Relaxed surfaces of Mg6MnO8 (Fm-3m)

Miller indices refer to the conventional cell with roughly a = 8.4 Å. A slab's termination, or an adsorbate's site, needn't be the most stable one. Unless it was free, the lattice is the bulk crystal's, which may come from another functional.

A (100) slab (24 Mg, 4 Mn and 32 O atoms), relaxed in r2SCAN with the first 30 atoms held:
60
Lattice="5.9136 0 0 0 5.9136 0 0 0 29.1362" pbc="T T F"
O 0 0 11.342
O 2.957 0 11.522
Mg 1.478 1.478 11.522
Mg 4.435 1.478 11.522
O 0 2.957 11.522
Mg 1.478 4.435 11.522
Mg 4.435 4.435 11.522
O 2.957 2.957 11.703
Mg 2.957 0 13.613
O 1.606 1.606 13.613
O 4.307 1.606 13.613
Mg 0 2.957 13.613
Mn 2.957 2.957 13.613
O 1.606 4.307 13.613
O 4.307 4.307 13.613
O 2.957 2.957 15.523
O 2.957 0 15.704
Mg 1.478 1.478 15.704
Mg 4.435 1.478 15.704
O 0 2.957 15.704
Mg 1.478 4.435 15.704
Mg 4.435 4.435 15.704
O 0 0 15.885
Mn 0 0 17.795
Mg 2.957 0 17.795
O 1.351 1.351 17.795
O 4.563 1.351 17.795
Mg 0 2.957 17.795
O 1.351 4.563 17.795
O 4.563 4.563 17.795
O 2.957 2.957 7.085
O 2.957 0 7.361
Mg 1.534 1.534 7.391
Mg 4.379 1.534 7.391
O 0 2.957 7.361
Mg 1.534 4.379 7.391
Mg 4.379 4.379 7.391
O 0 0 7.456
Mn 0 0 9.42
Mg 2.957 0 9.435
O 1.347 1.347 9.443
O 4.566 1.347 9.443
Mg 0 2.957 9.435
O 1.347 4.566 9.443
O 4.566 4.566 9.443
O 0 0 19.704
O 2.957 0 19.879
Mg 1.462 1.462 19.895
Mg 4.451 1.462 19.895
O 0 2.957 19.879
Mg 1.462 4.451 19.895
Mg 4.451 4.451 19.895
O 2.957 2.957 20.018
Mn 2.957 2.957 21.843
Mg 2.957 0 21.998
O 1.638 1.638 21.966
O 4.276 1.638 21.966
Mg 0 2.957 21.998
O 1.638 4.276 21.966
O 4.276 4.276 21.966

A (211) slab (36 Mg, 6 Mn and 48 O atoms), relaxed in r2SCAN:
90
Lattice="5.9136 0 0 0 14.4854 0 0 0 24.5627" pbc="T T F"
O 1.553 5.756 7.228
O 4.296 5.78 7.187
Mg 1.541 9.513 7.374
Mg 1.164 1.787 7.603
O 0.122 0.064 7.761
Mg 5.862 4.798 7.949
Mn 2.956 4.894 7.925
O 2.901 8.486 8.061
O 0.051 8.588 8.101
O 2.816 1 8.181
Mg 5.844 12.256 8.313
Mg 4.429 7.349 8.444
O 1.496 3.507 8.547
O 4.294 3.705 8.712
Mg 1.506 7.184 8.726
O 1.344 10.919 8.737
Mg 4.422 0.162 8.933
O 4.581 10.928 8.999
Mg 1.56 14.333 9.16
O 2.915 5.865 9.478
Mg 3.018 2.431 9.602
O 0.003 6.025 9.622
Mg 3.044 9.688 9.647
Mn 5.893 9.693 9.655
O 0.052 13.235 9.984
O 3.024 13.322 9.993
Mg 1.44 4.761 10.444
Mg 4.436 4.832 10.437
O 1.357 8.624 10.429
O 4.604 8.614 10.427
O 4.334 1.093 10.716
Mg 4.463 12.074 10.739
O 1.603 1.059 10.76
Mg 1.519 12.046 10.752
O 2.944 3.607 11.33
Mg 0.009 7.25 11.255
O 0.046 10.746 11.292
O 0.01 3.698 11.505
O 2.98 10.857 11.476
Mg 0.005 14.465 11.595
Mn 2.984 14.481 11.551
O 1.36 5.924 12.207
O 4.6 5.937 12.219
Mg 1.488 2.402 12.29
Mg 4.445 2.426 12.273
Mg 1.515 9.633 12.261
Mg 4.472 9.68 12.301
O 1.643 13.377 12.343
O 4.317 13.389 12.355
Mn 0.027 4.832 13.011
Mg 2.962 4.848 12.967
O 2.967 1.129 13.056
O 0.023 8.456 13.085
O 5.9 1.221 13.232
O 3.003 8.567 13.269
Mg 2.966 12.063 13.308
O 1.377 3.735 13.845
O 4.56 3.769 13.802
Mg 1.506 7.239 13.822
Mg 4.475 7.267 13.81
Mg 4.397 0.066 14.118
O 1.647 10.698 14.134
O 4.314 10.689 14.133
Mg 1.479 14.481 14.126
O 0.067 5.991 14.569
O 3.009 6.079 14.578
Mg 0.087 9.625 14.915
Mn 2.937 9.62 14.906
O 2.96 13.288 14.94
Mg 0.061 2.397 14.96
O 5.872 13.448 15.084
Mg 4.517 4.981 15.402
Mg 1.466 4.665 15.629
O 1.624 8.385 15.562
O 1.337 1.123 15.85
O 4.3 8.394 15.824
Mg 4.463 12.129 15.836
O 4.453 1.321 16.015
Mg 1.472 11.964 16.119
Mg 2.888 7.057 16.249
O 5.773 3.828 16.38
O 3.008 10.725 16.46
O 5.858 10.827 16.501
Mg 2.905 0.03 16.613
Mn 5.912 14.419 16.637
O 3.079 4.764 16.801
Mg 4.122 3.041 16.959
Mg 4.497 9.8 17.187
O 4.51 13.557 17.333
O 1.34 13.534 17.375

A (210) slab (36 Mg, 6 Mn and 48 O atoms), relaxed in r2SCAN with the first 30 atoms held:
90
Lattice="8.3631 0 0 4.1816 9.3503 0 0 0 24.8478" pbc="T T F"
O 8.363 1.708 10.9
Mg 2.091 1.87 10.981
Mg 6.272 1.87 10.981
Mg 4.182 6.545 10.981
O 6.272 6.545 10.981
Mg 8.363 6.545 10.981
O 10.454 6.545 10.981
O 4.182 2.032 11.062
O 4.182 8.496 11.754
O 2.272 3.74 11.916
Mn 4.182 3.74 11.916
O 6.092 3.74 11.916
Mg 6.272 8.415 11.916
Mg 10.454 8.415 11.916
O 8.363 8.334 12.078
O 4.182 5.449 12.77
O 2.091 0.935 12.851
Mg 4.182 0.935 12.851
O 6.272 0.935 12.851
Mg 8.363 0.935 12.851
Mg 6.272 5.61 12.851
Mg 10.454 5.61 12.851
O 8.363 5.772 12.932
O 4.182 2.886 13.624
Mg 2.091 2.805 13.786
Mg 6.272 2.805 13.786
O 6.453 7.48 13.786
Mn 8.363 7.48 13.786
O 10.273 7.48 13.786
O 8.363 2.724 13.948
O 4.182 3.738 7.166
Mg 2.299 3.986 7.323
Mg 6.064 3.986 7.323
O 8.363 3.951 7.287
Mg 4.182 8.493 7.34
O 6.25 8.509 7.275
O 10.476 8.509 7.275
Mg 8.363 8.56 7.381
O 4.182 0.967 8.127
Mg 2.202 0.861 8.29
Mg 6.161 0.861 8.29
O 8.363 0.879 8.326
Mn 8.363 5.486 8.305
O 6.513 5.593 8.263
O 10.213 5.593 8.263
O 2.08 2.798 9.044
Mg 4.182 2.765 8.966
O 6.283 2.798 9.044
Mg 8.363 2.759 9.031
O 8.363 7.265 8.964
Mg 6.257 7.439 9.014
Mg 10.469 7.439 9.014
O 4.182 7.632 9.187
O 8.363 4.704 9.935
Mg 2.127 4.662 10.081
Mg 6.236 4.662 10.081
Mn 4.182 9.348 10.065
O 6.079 9.342 10.088
O 10.647 9.342 10.088
O 4.182 4.587 10.216
Mg 4.182 4.667 14.65
O 8.363 9.189 14.617
O 2.097 4.688 14.705
O 6.266 4.688 14.705
Mg 8.363 4.672 14.683
Mg 6.265 9.335 14.689
Mg 10.461 9.335 14.689
O 8.363 0.191 14.77
O 8.363 6.617 15.525
O 1.92 1.901 15.742
O 6.443 1.901 15.742
Mn 8.363 1.885 15.742
Mg 6.31 6.547 15.779
Mg 10.416 6.547 15.779
O 4.182 6.455 15.875
O 8.363 3.602 16.465
Mg 2.017 3.785 16.549
O 4.182 3.813 16.546
Mg 6.346 3.785 16.549
O 6.244 8.41 16.501
O 10.483 8.41 16.501
Mg 4.182 8.466 16.464
Mg 8.363 8.406 16.564
Mn 4.182 5.379 17.327
Mg 2.261 0.782 17.414
Mg 6.102 0.782 17.414
O 8.363 0.927 17.39
O 5.954 5.457 17.535
O 10.772 5.457 17.535
O 4.182 0.612 17.749

A (311) slab (60 Mg, 10 Mn and 80 O atoms), relaxed in r2SCAN with the first 52 atoms held:
150
Lattice="10.2427 0 0 -3.4142 11.3237 0 0 0 26.7644" pbc="T T F"
Mn 1.707 0.515 11.409
Mg 6.828 0.515 11.409
Mg 0.854 3.346 11.409
Mg 5.975 3.346 11.409
Mn 0 6.177 11.409
Mg 5.121 6.177 11.409
Mg -0.854 9.008 11.409
Mg 4.268 9.008 11.409
O 2.487 2.161 11.985
O 6.828 5.147 12.04
O 1.56 5.236 11.985
O 0.78 7.822 11.985
O 5.121 10.809 12.04
O -0.148 10.898 11.985
O 7.608 2.294 12.203
O 5.901 7.956 12.203
Mg 4.268 1.287 12.67
Mg 9.389 1.287 12.67
Mg 8.536 4.118 12.67
Mg 2.561 6.949 12.67
Mg 7.682 6.949 12.67
Mg 6.828 9.78 12.67
O 0.927 0.28 13.137
O -0.78 5.941 13.137
O 0 3.088 13.3
O -1.707 8.75 13.3
O 6.049 0.413 13.355
O 5.269 2.999 13.355
O 4.342 6.075 13.355
O 3.562 8.661 13.355
Mg 1.707 2.059 13.931
Mn 6.828 2.059 13.931
Mg 0.854 4.89 13.931
Mg 5.975 4.89 13.931
Mg 0 7.721 13.931
Mn 5.121 7.721 13.931
Mg -0.854 10.552 13.931
Mg 4.268 10.552 13.931
O 8.388 1.118 14.507
O 7.608 3.705 14.507
O 6.681 6.78 14.507
O 5.901 9.367 14.507
O 3.414 1.029 14.561
O 1.707 6.691 14.561
O 2.487 3.838 14.725
O 0.78 9.5 14.725
Mg 5.121 0 15.192
Mg -0.854 2.831 15.192
Mg 4.268 2.831 15.192
Mg 3.414 5.662 15.192
Mg -2.561 8.493 15.192
Mg 2.561 8.493 15.192
O 6.159 4.946 7.194
O 4.452 10.607 7.194
Mg 2.844 3.947 7.633
Mg 1.137 9.609 7.633
Mg 8.701 0.986 7.766
Mg 7.796 3.988 7.765
Mg 6.994 6.648 7.766
Mg 6.089 9.65 7.765
O -0.851 2.832 7.949
O -2.558 8.493 7.949
O 0.086 0.026 8.332
O 4.388 2.986 8.307
O 3.601 5.6 8.307
O -1.621 5.688 8.332
O 2.681 8.648 8.307
O 1.894 11.262 8.307
Mn 5.187 4.652 8.779
Mn 3.48 10.314 8.779
Mg 0.785 1.804 8.923
Mg 5.87 1.77 8.933
Mg -0.055 4.592 8.923
Mg 4.163 7.432 8.933
Mg -0.922 7.466 8.923
Mg -1.762 10.254 8.923
O 7.614 0.669 9.427
O 1.691 3.598 9.355
O 6.715 3.651 9.427
O 5.907 6.331 9.427
O -0.016 9.26 9.355
O 5.008 9.312 9.427
O 2.493 0.751 9.634
O 0.786 6.413 9.634
Mg 3.434 2.583 10.152
Mg 2.582 5.408 10.152
Mg 7.678 5.403 10.216
Mg 1.727 8.245 10.152
Mg 0.875 11.07 10.152
Mg 5.971 11.065 10.216
O 4.363 4.404 10.561
O 2.656 10.066 10.561
O 0.15 1.47 10.825
O 5.104 1.539 10.771
O -0.77 4.519 10.825
O -1.558 7.132 10.825
O 3.397 7.201 10.771
O -2.477 10.181 10.825
O 6.038 1.821 15.619
O 4.331 7.482 15.619
O 0.923 1.944 15.847
O 0.136 4.552 15.848
O 5.135 4.637 15.756
O -0.784 7.606 15.847
O -1.571 10.214 15.848
O 3.428 10.298 15.756
Mn 1.703 3.602 16.43
Mn -0.004 9.264 16.43
Mg 2.559 0.772 16.463
Mg 7.645 0.753 16.461
Mg 6.787 3.598 16.461
Mg 0.852 6.434 16.463
Mg 5.937 6.415 16.461
Mg 5.08 9.26 16.461
O 8.51 2.566 17.031
O 3.243 2.658 17.007
O 2.464 5.239 17.007
O 6.803 8.228 17.031
O 1.536 8.32 17.007
O 0.757 10.901 17.007
O 7.667 5.4 17.215
O 5.96 11.062 17.215
Mg -0.024 1.543 17.753
Mg -0.874 4.363 17.753
Mg -1.731 7.205 17.753
Mg -2.581 10.025 17.753
Mg 4.272 4.377 18.048
Mg 2.565 10.038 18.048
O 0.827 3.338 18.132
O -0.88 9 18.132
O 7.011 0.397 18.351
O 1.845 0.556 18.386
O 6.062 3.545 18.351
O 5.303 6.059 18.351
O 0.137 6.218 18.386
O 4.355 9.206 18.351
Mg 7.522 2.268 18.933
Mg 2.439 2.39 18.901
Mg 1.647 5.019 18.901
Mn 6.957 5.186 18.897
Mg 5.815 7.93 18.933
Mg 0.732 8.052 18.901
Mg -0.06 10.681 18.901
Mn 5.25 10.848 18.897
O 9.137 1.111 19.446
O 8.228 4.125 19.446
O 7.43 6.773 19.446
O 6.521 9.787 19.446
O 3.093 4.021 19.586
O 1.386 9.683 19.586
